Relaxed structures: Pm-3m NiAl(110) on Im-3m Ta(110)

2 cells of NiAl(110) on 3 of Ta(110), with [001] along [1-1-1]; the film is strained by −0.2% and −0.2% in the plane and +0.2% along its normal. The learned potential PET-MAD placed the film on the substrate, for up to three pairs of terminations. DFT then relaxed up to 6 Å on each side of the interface, with the rest of the substrate held and the rest of the film rigid, and the same atoms of each slab alone.

The strained slab of Pm-3m NiAl(110) alone (12 Al and 12 Ni atoms), relaxed in r2SCAN+rVV10:
24
Lattice="2.8527 0 0 0 8.0687 0 0 0 24" pbc="T T F"
Al 0.958 3.372 6.857
Al 0.958 7.407 6.857
Ni 2.385 1.355 7.055
Ni 2.385 5.39 7.055
Al 0.958 1.355 8.96
Ni 2.385 3.372 8.978
Al 0.958 5.389 8.96
Ni 2.385 7.407 8.978
Ni 2.385 1.355 10.967
Al 0.959 3.372 10.986
Ni 2.385 5.389 10.967
Al 0.959 7.407 10.986
Al 0.958 1.355 13.004
Ni 2.385 3.372 13.012
Al 0.958 5.389 13.004
Ni 2.385 7.407 13.012
Ni 2.384 1.355 14.983
Al 0.958 3.372 15.037
Ni 2.384 5.389 14.983
Al 0.958 7.407 15.037
Ni 2.385 3.374 16.961
Ni 2.385 7.409 16.961
Al 0.958 1.359 17.101
Al 0.958 5.393 17.101
